Relaxed surfaces of Hg5GeSe6Cd12S12 (Cm)

Miller indices refer to the conventional cell with roughly a = 15.4 Å, b = 12.8 Å, c = 10.0 Å, beta = 105.4°. A slab's termination, or an adsorbate's site, needn't be the most stable one. Unless it was free, the lattice is the bulk crystal's, which may come from another functional.

A (010) slab (24 Cd, 2 Ge, 10 Hg, 24 S and 12 Se atoms), relaxed in r2SCAN+rVV10 with the first 24 atoms held:
72
Lattice="9.9751 0 0 4.0945 14.8335 0 0 0 25.1097" pbc="T T F"
Ge 3.709 0.66 11.514
Hg 8.141 1.343 11.514
Se 5.676 2.421 11.514
Se 10 3.25 11.514
Hg 8.658 5.528 11.514
Hg 2.848 6.314 11.514
Se 10.447 7.504 11.514
Se 4.62 8.302 11.514
Hg 3.359 10.634 11.514
Hg 7.549 11.387 11.514
Se 5.175 12.579 11.514
Se 9.354 13.364 11.514
S 7.24 5.77 13.639
Cd 6.187 8.075 13.596
S 7.858 9.98 13.644
S 8.43 0.074 13.716
Cd 5.46 3.948 13.69
S 3.144 4.97 13.669
Cd 10.187 8.984 13.686
S 11.924 10.822 13.651
Cd 10.775 13.07 13.748
Cd 1.415 3.119 13.776
Cd 4.898 13.939 13.787
S 2.577 0.891 13.887
S 5.8 2.664 7.137
S 9.438 13.128 7.135
S 10.002 3.374 7.162
S 10.436 7.592 7.211
S 4.714 8.233 7.214
S 5.153 12.471 7.155
Cd 4.606 0.584 7.591
Cd 8.073 2.017 7.79
Cd 9.185 5.584 7.846
Cd 2.739 6.923 7.834
Cd 3.92 10.47 7.832
Cd 7.442 11.864 7.788
S 2.617 0.85 9.068
Cd 1.422 3.073 9.219
Cd 10.777 13.028 9.25
Cd 4.896 13.909 9.19
S 8.431 0.059 9.326
Cd 5.444 3.914 9.283
Cd 6.092 8.048 9.303
Cd 10.138 8.947 9.299
S 3.137 4.967 9.367
S 7.221 5.769 9.401
S 7.809 9.959 9.397
S 11.933 10.771 9.377
Cd 8.724 5.69 15.699
Cd 2.903 6.484 15.722
S 10.533 7.463 15.651
S 4.765 8.272 15.699
Cd 3.41 10.458 15.72
Cd 7.441 11.369 15.747
Cd 8.111 1.546 15.781
S 5.762 2.546 15.782
S 9.866 3.398 15.791
S 5.111 12.393 15.772
S 9.276 13.168 15.789
Cd 4.061 0.618 15.945
Hg 5.399 4.519 17.325
Hg 9.879 9.278 17.337
Hg 1.851 3.068 17.418
Hg 11.279 12.837 17.419
Hg 4.772 14.317 17.432
Se 7.307 6.148 17.875
Ge 5.747 8.114 17.948
Se 7.511 9.927 17.968
Se 12.065 10.488 18.013
Se 8.272 0.227 18.063
Se 3.037 5.26 18.056
Se 2.736 0.795 18.219

A (111) slab (24 Cd, 2 Ge, 10 Hg, 24 S and 12 Se atoms), relaxed in r2SCAN+rVV10 with the first 24 atoms held:
72
Lattice="10.0118 0 0 -3.854 15.0243 0 0 0 25.0667" pbc="T T F"
Ge 5.346 0.809 11.261
Se 2.65 3.659 11.347
Hg 0.837 5.608 11.365
S 2.056 7.867 11.413
Se -2.072 8.717 11.417
Cd 0.361 9.745 11.434
Se 3.199 13.828 11.449
Cd 5.055 4.796 11.475
Hg 6.11 10.655 11.471
S -2.652 12.896 11.475
Cd 5.679 14.811 11.467
S 6.804 2.987 11.575
Se 4.085 0.296 13.517
Cd 3.437 8.008 13.528
S 0.614 11.181 13.512
Cd -1.125 13.028 13.491
S -0.09 1.184 13.552
Hg 2.252 2.246 13.561
Se -0.632 5.373 13.559
S 5.23 6.215 13.563
Hg 7.545 7.301 13.631
Cd 8.199 3.041 13.661
Se 4.697 10.343 13.683
Hg 2.904 12.312 13.652
Se -2.533 12.842 7.033
S 2.411 3.581 7.134
Se 2.2 7.938 7.07
Se 6.795 2.869 7.16
S 7.774 8.567 7.169
S 3.16 13.56 7.155
Cd 5.781 0.58 7.732
Hg 0.062 9.17 7.727
Hg 4.691 4.178 7.774
Cd 1.261 5.654 7.766
Cd 6.532 10.594 7.801
Hg 5.445 14.209 7.766
S 3.777 0.206 9.172
Cd 2.124 2.127 9.176
S -0.685 5.364 9.314
Cd 7.532 7.186 9.264
Cd 3.531 8.1 9.338
S 0.538 11.157 9.348
Cd 2.823 12.251 9.273
Cd -1.248 12.986 9.322
S -0.21 1.152 9.357
Cd 8.137 3.095 9.414
S 5.209 6.172 9.353
S 4.616 10.408 9.396
S 2.546 3.757 15.631
Cd 0.389 9.747 15.623
S -2.537 12.85 15.625
Cd 5.744 14.724 15.606
S 6.703 2.95 15.711
Cd 4.898 4.776 15.651
Cd 0.848 5.707 15.739
S 2.173 7.898 15.709
S -1.96 8.763 15.655
S 3.377 13.741 15.727
Cd 5.572 0.689 15.753
Cd 6.304 10.585 15.778
Cd 2.158 1.811 17.153
Cd 7.421 6.888 17.183
Cd 2.969 11.752 17.197
Hg -0.51 13.245 17.196
Hg 8.79 3.264 17.325
S 4.727 10.098 17.692
S 4.107 0.464 17.789
S -0.602 5.561 17.806
Se 5.03 6.293 17.816
Se -0.179 1.023 17.884
Ge 3.344 8.18 17.893
Se 0.596 11.051 17.901

A (131) slab (36 Cd, 3 Ge, 15 Hg, 36 S and 18 Se atoms), relaxed in r2SCAN+rVV10 with the first 36 atoms held:
108
Lattice="12.6054 0 0 0.121 20.4444 0 0 0 23.282" pbc="T T F"
S 3.152 0.991 10.917
Cd 3.155 3.528 10.887
Ge 7.585 3.789 10.868
Se 7.523 7.712 10.918
Hg 7.521 10.374 10.929
Cd 3.172 17.19 10.892
S 11.571 1.026 11.009
Se 7.384 1.158 10.977
S 3.224 7.777 10.982
S 11.663 7.805 11.032
Se 7.495 14.631 10.959
S 11.662 14.592 10.973
S 3.228 14.656 10.974
Cd 11.568 17.125 10.982
Hg 7.457 17.297 10.991
Cd 11.624 3.56 11.111
Cd 3.179 10.31 11.073
Cd 11.699 10.342 11.057
S 1.074 18.019 12.004
Cd 1.069 0.09 12.06
Cd 9.525 0.186 12.238
Se 5.356 4.28 12.185
S 1.159 4.38 12.18
Cd 1.152 6.91 12.153
Hg 5.328 6.957 12.211
Se 5.356 11.211 12.209
S 9.604 11.195 12.184
S 1.138 11.269 12.23
Cd 9.633 13.724 12.216
Cd 1.16 13.816 12.167
S 9.572 18.084 12.213
Hg 5.199 0.257 12.263
Cd 9.653 6.904 12.298
Hg 5.3 13.872 12.251
Se 5.273 18.039 12.282
S 9.638 4.388 12.414
Se 1.082 0.818 7.08
S 9.49 7.724 7.118
Ge 1.243 10.463 7.098
Se 1.197 14.38 7.064
S 5.232 0.848 7.195
S 9.419 0.894 7.18
S 5.28 7.775 7.194
S 9.496 14.454 7.17
Se 1.157 8.003 7.278
S 5.305 14.452 7.268
Cd 5.152 3.189 7.785
Cd 9.382 3.241 7.793
Hg 0.995 3.189 7.918
Cd 9.521 10.035 7.856
Hg 1.121 16.759 7.886
Cd 9.448 16.768 7.875
Cd 5.252 10.053 7.992
Cd 5.348 16.766 7.962
S 7.246 4.445 8.124
Cd 7.388 6.986 8.297
Cd 7.332 0.236 8.407
Cd 7.422 13.791 8.416
Hg 11.6 13.895 8.427
Cd 3.21 0.147 8.494
Hg 11.5 0.413 8.492
S 3.139 4.469 8.528
Cd 3.285 7.064 8.523
Hg 11.538 7.328 8.496
Se 11.787 11.141 8.54
S 7.414 11.218 8.494
S 3.265 18.013 8.499
S 7.412 18.069 8.525
Se 11.581 18.081 8.498
Se 11.493 4.532 8.628
S 3.078 11.127 8.643
Cd 3.271 13.726 8.563
Ge 1.65 17.128 14.538
Se 1.198 0.989 14.553
Se 1.163 7.808 14.638
Cd 9.525 10.348 14.619
S 9.515 14.591 14.606
Cd 9.703 17.174 14.608
S 5.373 0.935 14.741
S 9.589 0.915 14.678
Hg 1.228 3.758 14.693
S 5.398 7.761 14.663
S 9.531 7.765 14.678
Hg 1.228 10.583 14.72
Se 1.072 14.55 14.746
S 5.334 14.656 14.71
Cd 5.414 3.515 14.791
Cd 9.601 3.512 14.826
Cd 5.401 10.344 14.756
Cd 5.458 17.249 14.894
Cd 7.465 6.491 15.246
Cd 7.406 13.371 15.194
Hg 11.802 20.032 15.174
Cd 7.598 20.146 15.245
Cd 3.312 6.529 15.278
Cd 3.3 13.339 15.308
Hg 11.609 6.492 15.356
Hg 11.433 13.203 15.374
Cd 3.394 20.145 15.371
Se 12.063 17.61 15.822
S 7.5 11.073 15.918
S 7.671 17.836 15.943
S 3.334 4.221 16.001
S 7.491 4.204 16.009
S 3.336 11.027 16.016
Se 11.733 4.139 16.243
Se 11.637 10.836 16.155
S 3.428 17.897 16.25

A (101) slab (36 Cd, 3 Ge, 15 Hg, 36 S and 18 Se atoms), relaxed in r2SCAN+rVV10 with the first 36 atoms held:
108
Lattice="12.8119 0 0 0 20.4447 0 0 0 22.9696" pbc="T T F"
Cd 4.234 0.052 10.819
Cd 8.578 0.052 10.819
Se 0 4.237 10.819
Cd 4.132 13.676 10.809
Cd 8.679 13.676 10.809
S 4.269 17.967 10.814
S 8.543 17.967 10.814
S 4.28 4.411 10.893
S 8.531 4.411 10.893
Hg 0 6.913 10.871
Cd 4.229 6.958 10.855
Cd 8.583 6.958 10.855
Se 0 11.168 10.868
S 4.033 11.16 10.867
S 8.779 11.16 10.867
Hg 0 0.214 10.974
Hg 0 13.829 10.951
Se 0 17.996 11.011
Ge 6.406 10.549 11.847
Se 6.406 14.472 11.946
Se 6.406 0.946 12.026
Hg 6.406 17.133 11.967
S 2.202 0.935 12.057
S 10.61 0.935 12.057
Cd 2.234 3.472 12.052
Cd 10.578 3.472 12.052
Hg 6.406 3.611 12.088
S 2.13 7.721 12.063
S 10.682 7.721 12.063
Se 6.406 7.917 12.063
S 2.155 14.6 12.09
S 10.657 14.6 12.09
Cd 2.262 17.134 12.11
Cd 10.55 17.134 12.11
Cd 2.082 10.254 12.161
Cd 10.73 10.254 12.161
S 2.288 4.165 7.042
Se 6.406 4.162 7.037
S 10.524 4.165 7.042
Se 6.406 17.748 7.022
S 2.18 11.014 7.054
S 10.632 11.014 7.054
S 2.152 17.867 7.132
S 10.66 17.867 7.132
Se 6.406 10.905 7.167
Cd 2.191 6.468 7.758
Cd 10.621 6.468 7.758
Cd 2.155 13.322 7.793
Cd 10.657 13.322 7.793
Cd 2.22 20.192 7.799
Cd 10.592 20.192 7.799
Hg 6.406 6.535 7.869
Hg 6.406 13.304 7.909
Hg 6.406 20.116 7.855
Ge 0 3.674 8.136
Hg 0 10.551 8.192
Se 0 7.75 8.333
Se 0 1.021 8.367
S 4.295 0.959 8.443
S 8.517 0.959 8.443
S 4.244 7.739 8.439
S 8.568 7.739 8.439
S 4.252 14.549 8.418
S 8.56 14.549 8.418
Se 0 14.64 8.391
Cd 4.219 17.132 8.373
Cd 8.593 17.132 8.373
Hg 0 17.445 8.374
Cd 4.278 3.564 8.451
Cd 8.533 3.564 8.451
Cd 4.166 10.329 8.453
Cd 8.646 10.329 8.453
Cd 2.171 0.02 14.479
Cd 10.641 0.02 14.479
S 2.143 4.302 14.469
S 10.669 4.302 14.469
Cd 2.153 6.883 14.481
Cd 10.658 6.883 14.481
S 2.081 11.217 14.536
Se 6.406 11.153 14.451
S 10.731 11.217 14.536
Cd 2.178 13.824 14.515
Cd 10.634 13.824 14.515
S 2.029 17.865 14.536
S 10.783 17.865 14.536
Se 6.406 17.983 14.512
Se 6.406 4.398 14.638
Hg 6.406 13.949 14.609
Hg 6.406 0.323 14.692
Hg 6.406 7.203 14.776
Hg 0 3.052 15
Cd 4.219 3.074 15.125
Cd 8.593 3.074 15.125
Hg 0 9.878 15.131
Cd 4.174 9.974 15.09
Cd 8.638 9.974 15.09
Cd 4.205 16.744 15.141
Cd 8.607 16.744 15.141
Se 0 14.748 15.694
Se 0 0.681 15.835
S 4.204 0.743 15.795
S 8.608 0.743 15.795
S 4.182 7.65 15.788
S 8.63 7.65 15.788
S 4.249 14.41 15.818
S 8.563 14.41 15.818
Se 0 7.492 15.891
Ge 0 17.194 15.882

A (010) slab (48 Cd, 4 Ge, 20 Hg, 48 S and 24 Se atoms), relaxed in r2SCAN+rVV10:
144
Lattice="9.9751 0 0 -1.7861 29.667 0 0 0 27.1919" pbc="T T F"
Se 2.841 0.967 6.726
Se 3.126 5.358 6.992
Hg 0.578 0.002 7.136
Se 2.01 10.344 7.096
Ge 5.794 8.106 7.16
Se 7.616 9.917 7.172
Se 7.342 6.156 7.282
Se 6.402 29.176 7.356
Hg 1.897 3.185 7.666
Hg 5.421 4.47 7.804
Hg -0.219 8.859 7.972
Hg 0.609 12.032 8.132
Cd 4.132 0.51 9.004
Cd 8.14 1.415 9.055
S 5.01 12.456 9.14
S 3.537 27.98 9.146
S -0.053 17.557 9.207
S 5.815 2.505 9.269
S -0.081 3.312 9.268
Cd 3.493 10.478 9.348
S 4.086 18.218 9.257
S 4.552 22.444 9.314
S -1.195 23.12 9.303
S -0.663 27.303 9.25
Cd 3.006 6.47 9.359
S 4.831 8.279 9.412
Cd 7.131 11.244 9.434
Cd 8.692 5.533 9.475
S 9.058 13.172 9.529
S 0.6 7.293 9.639
Cd 8.566 15.64 9.704
Cd 2.193 16.84 9.925
Cd 3.297 20.448 9.938
Cd 6.833 21.79 9.933
Cd 7.954 25.372 9.894
Cd 1.622 26.688 9.887
S 2.7 0.86 11.087
S 6.592 15.652 11.147
Cd 4.839 13.776 11.208
Cd 4.879 28.019 11.23
Cd -0.981 28.829 11.228
S 8.445 0.154 11.329
Cd 1.436 3.027 11.306
Cd 5.488 17.937 11.312
S 3.176 4.929 11.383
S 1.961 10.778 11.433
S 2.493 14.847 11.413
Cd -0.447 18.801 11.39
Cd 0.194 22.935 11.382
Cd 4.275 23.859 11.375
Cd 5.426 3.732 11.455
S 7.195 5.62 11.515
Cd 6.222 7.941 11.53
S 7.852 9.911 11.479
Cd 0.748 12.995 11.533
S 7.212 19.81 11.459
S 1.322 20.632 11.48
S 1.931 24.795 11.507
S 6.023 25.705 11.45
Cd 0.233 8.932 11.559
Ge 3.649 0.553 13.596
Hg 8.226 1.098 13.596
Se 5.645 2.227 13.596
Se 0.108 3.13 13.596
Hg 8.64 5.297 13.596
Hg 2.843 6.119 13.596
Se 0.46 7.34 13.596
Se 4.602 8.207 13.596
Hg 3.389 10.545 13.596
Hg 7.368 11.254 13.596
Se 5.097 12.592 13.596
Se 9.13 13.38 13.596
Ge 7.682 15.562 13.596
Hg 2.269 16.195 13.596
Se -0.25 17.236 13.596
Se 4.092 18.113 13.596
Hg 2.753 20.483 13.596
Hg 6.981 21.235 13.596
Se 4.577 22.39 13.596
Se -1.253 23.221 13.596
Hg 7.41 25.627 13.596
Hg 1.651 26.277 13.596
Se -0.708 27.529 13.596
Se 3.513 28.193 13.596
Cd 0.233 8.932 15.633
Cd 5.426 3.732 15.736
S 7.195 5.62 15.677
Cd 6.222 7.941 15.662
S 7.852 9.911 15.713
Cd 0.748 12.995 15.658
S 7.212 19.81 15.733
S 1.322 20.632 15.712
S 1.931 24.795 15.685
S 6.023 25.705 15.741
S 3.176 4.929 15.809
S 1.961 10.778 15.759
S 2.493 14.847 15.779
Cd -0.447 18.801 15.802
Cd 0.194 22.935 15.81
Cd 4.275 23.859 15.817
S 8.445 0.154 15.863
Cd 1.436 3.027 15.886
Cd 5.488 17.937 15.88
Cd 4.839 13.776 15.984
S 6.592 15.652 16.045
Cd 4.879 28.019 15.962
Cd -0.981 28.829 15.964
S 2.7 0.86 16.105
Cd 2.193 16.84 17.267
Cd 3.297 20.448 17.254
Cd 6.833 21.79 17.259
Cd 7.954 25.372 17.298
Cd 1.622 26.688 17.305
Cd 8.566 15.64 17.488
S 0.6 7.293 17.553
Cd 8.692 5.533 17.717
S 9.058 13.172 17.663
Cd 3.006 6.47 17.833
S 4.831 8.279 17.78
Cd 3.493 10.478 17.844
Cd 7.131 11.244 17.758
S 5.815 2.505 17.923
S -0.081 3.312 17.924
S 4.086 18.218 17.935
S 4.552 22.444 17.878
S -1.195 23.12 17.888
S -0.663 27.303 17.941
S -0.053 17.557 17.985
S 3.537 27.98 18.045
Cd 8.14 1.415 18.137
S 5.01 12.456 18.051
Cd 4.132 0.51 18.188
Hg 0.609 12.032 19.06
Hg -0.219 8.859 19.22
Hg 5.421 4.47 19.388
Hg 1.897 3.185 19.525
Se 6.402 29.176 19.836
Se 7.342 6.156 19.909
Ge 5.794 8.106 20.031
Se 7.616 9.917 20.02
Hg 0.578 0.002 20.056
Se 2.01 10.344 20.095
Se 3.126 5.358 20.199
Se 2.841 0.967 20.466
